Relaxed structures: AsS2

In AsS2, every S atom was replaced by O or Te. Each began in the structure of AsS2, and the atoms and the lattice relaxed within its symmetry.

AsS2 (C2/m), unstable to distortion according to a learned potential, relaxed in HSE06+D3 (VASP):
{"group": "C2/m", "cell": {"a": 14.448, "b": 3.667, "c": 11.704, "beta": 121.25}, "sites": [["As", "4i", 0.1313, 0, 0.4483], ["As", "4i", 0.1756, 0, 0.0518], ["S", "4i", 0.0302, 0.5, 0.9379], ["S", "4i", 0.0824, 0.5, 0.5606], ["S", "4i", 0.1781, 0, 0.8633], ["S", "4i", 0.208, 0.5, 0.3628]]}

AsS2 (C2/m), unstable to distortion according to a learned potential, relaxed in rev-vdW-DF2 (VASP):
{"group": "C2/m", "cell": {"a": 14.813, "b": 3.701, "c": 11.316, "beta": 124.95}, "sites": [["As", "4i", 0.1254, 0, 0.4299], ["As", "4i", 0.1861, 0, 0.0669], ["S", "4i", 0.0318, 0.5, 0.9383], ["S", "4i", 0.0852, 0.5, 0.5565], ["S", "4i", 0.1659, 0, 0.851], ["S", "4i", 0.2066, 0.5, 0.3522]]}

AsS2 (C2/m), unstable to distortion according to a learned potential, relaxed in vdW-DF (SIESTA):
{"group": "C2/m", "cell": {"a": 15.263, "b": 3.863, "c": 12.26, "beta": 122.79}, "sites": [["As", "4i", 0.1319, 0, 0.4471], ["As", "4i", 0.1789, 0, 0.053], ["S", "4i", 0.03, 0.5, 0.9392], ["S", "4i", 0.0827, 0.5, 0.5596], ["S", "4i", 0.1731, 0, 0.8591], ["S", "4i", 0.205, 0.5, 0.3588]]}

AsO2 (C2/m), unstable to distortion according to a learned potential, relaxed in HSE06+D3 (VASP):
{"group": "C2/m", "cell": {"a": 11.5, "b": 3.149, "c": 9.84, "beta": 119.98}, "sites": [["As", "4i", 0.1204, 0, 0.4279], ["As", "4i", 0.1825, 0, 0.0719], ["O", "4i", 0.0381, 0.5, 0.9598], ["O", "4i", 0.0723, 0.5, 0.5389], ["O", "4i", 0.1877, 0, 0.8914], ["O", "4i", 0.2207, 0.5, 0.3914]]}

AsO2 (C2/m), unstable to distortion according to a learned potential, relaxed in rev-vdW-DF2 (VASP):
{"group": "C2/m", "cell": {"a": 11.711, "b": 3.197, "c": 9.448, "beta": 122.22}, "sites": [["As", "4i", 0.1167, 0, 0.4185], ["As", "4i", 0.1872, 0, 0.0807], ["O", "4i", 0.0367, 0.5, 0.9557], ["O", "4i", 0.0745, 0.5, 0.5415], ["O", "4i", 0.1818, 0, 0.8808], ["O", "4i", 0.2179, 0.5, 0.3809]]}

AsO2 (C2/m), unstable to distortion according to a learned potential, relaxed in r2SCAN+D3(BJ) (VASP):
{"group": "C2/m", "cell": {"a": 11.544, "b": 3.159, "c": 9.483, "beta": 120.67}, "sites": [["As", "4i", 0.1189, 0, 0.4229], ["As", "4i", 0.1837, 0, 0.076], ["O", "4i", 0.0371, 0.5, 0.9558], ["O", "4i", 0.074, 0.5, 0.5417], ["O", "4i", 0.1856, 0, 0.8856], ["O", "4i", 0.2207, 0.5, 0.3858]]}

AsTe2 (C2/m), relaxed in HSE06+D3 (VASP):
{"group": "C2/m", "cell": {"a": 17.194, "b": 4.104, "c": 13.076, "beta": 127.08}, "sites": [["As", "4i", 0.1304, 0, 0.437], ["As", "4i", 0.1893, 0, 0.0622], ["Te", "4i", 0.0376, 0.5, 0.9324], ["Te", "4i", 0.0993, 0.5, 0.5654], ["Te", "4i", 0.1642, 0, 0.8452], ["Te", "4i", 0.1943, 0.5, 0.3459]]}

AsTe2 (C2/m), relaxed in vdW-DF (SIESTA):
{"group": "C2/m", "cell": {"a": 17.929, "b": 4.339, "c": 14.043, "beta": 124.64}, "sites": [["As", "4i", 0.1368, 0, 0.4504], ["As", "4i", 0.1808, 0, 0.0477], ["Te", "4i", 0.0337, 0.5, 0.9291], ["Te", "4i", 0.0967, 0.5, 0.5672], ["Te", "4i", 0.1727, 0, 0.8491], ["Te", "4i", 0.1945, 0.5, 0.3487]]}
